Relaxed point defects in Sc3Y2Si4 (Pnma)

Each is one defect in a periodic cell, named by the atoms that it adds and removes. Nearby atoms may have rearranged, and its site needn't be the most stable one. Unless it was free, the lattice is the bulk crystal's, which may come from another functional.

One Y vacancy (Sc24Si32Y15), relaxed in LDA:
71
Lattice="-6.9673 0 7.2527 0 0 14.5055 0 13.7152 29.0109" pbc="T T T"
Y -0.081 1.321 4.911
Si -5.891 0.511 7.531
Sc -1.213 1.717 8.513
Sc -4.68 1.711 9.594
Si -2.401 0.53 10.642
Sc -2.306 3.363 10.953
Y -0.092 5.58 12.152
Y -3.533 1.32 13.236
Si -1.54 3.449 13.643
Sc -5.856 3.428 14.492
Si -5.869 0.542 14.779
Si -3.266 3.433 15.362
Sc -1.184 1.713 15.793
Sc -1.184 5.144 15.802
Sc -4.718 1.697 16.915
Sc -4.679 5.152 16.853
Si -6.735 3.465 17.261
Si -2.377 0.527 17.874
Si -2.393 6.325 17.877
Sc -2.384 3.418 18.156
Si -5.006 3.478 19.023
Y -0.081 5.537 19.402
Y -3.596 1.314 20.452
Y -3.584 5.535 20.477
Si -1.517 3.428 20.832
Si -1.092 7.399 21.499
Sc -5.89 3.38 21.677
Si -5.881 6.318 22.02
Si -3.285 3.418 22.579
Sc -1.214 5.141 23.033
Y -3.403 8.173 23.027
Sc -4.674 5.125 24.103
Si -1.978 10.291 24.458
Si -6.743 3.426 24.558
Si -2.408 6.309 25.13
Si -4.575 7.391 25.642
Si -0.22 10.31 26.226
Si -4.973 3.424 26.3
Sc -2.285 8.579 26.659
Y -3.577 5.537 27.743
Sc -5.774 8.579 27.737
Si -3.706 10.285 28.174
Si -1.094 7.398 28.756
Sc -1.113 10.305 29.019
Si -5.887 6.32 29.267
Si -5.472 10.3 29.937
Y -3.401 8.189 30.287
Y -3.381 12.393 30.268
Y -6.887 8.186 31.362
Si -1.976 10.276 31.714
Sc -4.601 10.282 32.617
Si -4.575 7.41 32.894
Si -4.468 13.108 32.858
Si -0.213 10.273 33.47
Sc -2.295 8.58 33.916
Sc -2.264 11.977 33.916
Sc -5.782 8.583 34.983
Sc -5.771 12.046 34.952
Si -3.714 10.294 35.419
Si -1.079 13.169 36.009
Sc -1.12 10.289 36.288
Si -5.459 10.29 37.174
Y -3.402 12.401 37.539
Y -6.883 8.181 38.611
Y -6.882 12.379 38.618
Sc -4.601 10.282 39.87
Si -4.566 13.181 40.142
Sc -2.305 11.991 41.168
Sc -5.781 11.992 42.23
Si -1.078 13.17 43.277
Y -6.884 12.436 45.906

One Sc vacancy (Sc23Si32Y16), relaxed in LDA:
71
Lattice="-6.9673 0 7.2527 0 0 14.5055 0 13.7152 29.0109" pbc="T T T"
Y -0.086 1.314 4.913
Si -5.846 0.411 7.541
Sc -1.196 1.709 8.533
Sc -4.708 1.75 9.537
Si -2.398 0.558 10.635
Sc -2.365 3.429 10.891
Y -0.067 1.389 12.235
Y -0.067 5.469 12.235
Y -3.568 1.307 13.24
Si -1.571 3.429 13.57
Sc -5.838 3.429 14.489
Si -5.879 0.536 14.765
Si -3.226 3.429 15.352
Sc -1.079 1.767 15.744
Sc -1.079 5.091 15.744
Sc -4.672 1.711 16.835
Sc -4.672 5.147 16.835
Si -6.741 3.429 17.298
Si -2.383 0.557 17.86
Si -2.383 6.3 17.86
Sc -2.367 3.429 18.145
Si -4.96 3.429 18.944
Y -0.086 5.544 19.418
Y -3.624 1.377 20.496
Y -3.624 5.481 20.496
Si -1.516 3.429 20.851
Si -1.096 7.397 21.496
Si -5.846 6.446 22.047
Si -3.217 3.429 22.599
Sc -1.196 5.148 23.038
Y -3.412 8.17 23.028
Sc -4.708 5.107 24.043
Si -1.995 10.286 24.458
Si -6.754 3.429 24.665
Si -2.398 6.3 25.14
Si -4.573 7.376 25.636
Si -0.239 10.286 26.211
Si -4.978 3.429 26.302
Sc -2.299 8.574 26.661
Y -3.568 5.551 27.745
Sc -5.782 8.578 27.727
Si -3.718 10.286 28.173
Si -1.085 7.398 28.762
Sc -1.135 10.286 29.027
Si -5.879 6.322 29.271
Si -5.481 10.286 29.935
Y -3.407 8.185 30.288
Y -3.407 12.387 30.288
Y -6.894 8.17 31.369
Si -1.996 10.286 31.718
Sc -4.618 10.286 32.618
Si -4.573 7.384 32.893
Si -4.573 13.189 32.893
Si -0.237 10.286 33.481
Sc -2.305 8.569 33.915
Sc -2.305 12.004 33.915
Sc -5.785 8.591 34.963
Sc -5.785 11.982 34.963
Si -3.715 10.286 35.425
Si -1.096 13.175 36.002
Sc -1.132 10.286 36.28
Si -5.468 10.286 37.188
Y -3.412 12.402 37.534
Y -6.894 8.18 38.627
Y -6.894 12.393 38.627
Sc -4.615 10.286 39.87
Si -4.573 13.196 40.141
Sc -2.299 11.998 41.167
Sc -5.782 11.995 42.233
Si -1.085 13.175 43.267
Y -6.894 12.402 45.875

One Si vacancy (Sc24Si31Y16), relaxed in LDA:
71
Lattice="-6.9673 0 7.2527 0 0 14.5055 0 13.7152 29.0109" pbc="T T T"
Y -0.056 1.309 4.869
Sc -1.17 1.723 8.534
Sc -4.609 1.703 9.564
Si -2.359 0.534 10.625
Sc -2.336 3.428 10.895
Y -0.068 5.549 12.15
Y -0.069 1.317 12.203
Y -3.55 1.317 13.223
Si -1.474 3.427 13.582
Sc -5.824 3.418 14.481
Si -5.865 0.529 14.765
Si -3.232 3.413 15.347
Sc -1.168 1.662 15.733
Sc -1.171 5.139 15.785
Sc -4.654 5.132 16.847
Sc -4.666 1.721 16.861
Si -6.724 3.426 17.307
Si -2.389 0.547 17.867
Si -2.373 6.323 17.867
Sc -2.336 3.425 18.138
Si -4.966 3.429 19.067
Y -0.064 5.518 19.387
Y -3.529 1.354 20.478
Y -3.54 5.542 20.474
Si -1.466 3.422 20.825
Si -1.104 7.381 21.494
Sc -5.814 3.524 21.74
Si -5.861 6.346 22.019
Si -3.238 3.419 22.584
Sc -1.171 5.126 23.036
Y -3.412 8.189 23.03
Sc -4.657 5.134 24.1
Si -6.711 3.378 24.491
Si -1.978 10.266 24.475
Si -2.383 6.32 25.118
Si -4.58 7.392 25.64
Si -4.962 3.408 26.278
Si -0.235 10.316 26.26
Sc -2.301 8.577 26.669
Y -3.557 5.522 27.731
Sc -5.806 8.569 27.721
Si -3.746 10.265 28.169
Si -1.096 7.402 28.752
Sc -1.144 10.315 29.028
Si -5.866 6.314 29.267
Si -5.493 10.275 29.93
Y -3.415 8.179 30.285
Y -3.459 12.382 30.292
Y -6.892 8.176 31.371
Si -2.007 10.295 31.72
Sc -4.631 10.296 32.642
Si -4.587 7.392 32.901
Si -4.602 13.193 32.951
Si -0.251 10.293 33.467
Sc -2.315 8.581 33.922
Sc -2.309 12.011 33.923
Sc -5.786 8.594 34.988
Sc -5.815 12.066 35.08
Si -3.731 10.309 35.426
Si -1.08 13.187 36.004
Sc -1.137 10.277 36.276
Si -5.479 10.316 37.194
Y -3.327 12.344 37.579
Y -6.899 8.189 38.616
Y -6.926 12.409 38.589
Sc -4.621 10.278 39.879
Si -4.604 13.186 40.12
Sc -2.345 11.979 41.167
Sc -5.797 11.989 42.223
Si -1.21 13.151 43.237
Y -6.891 12.395 45.883
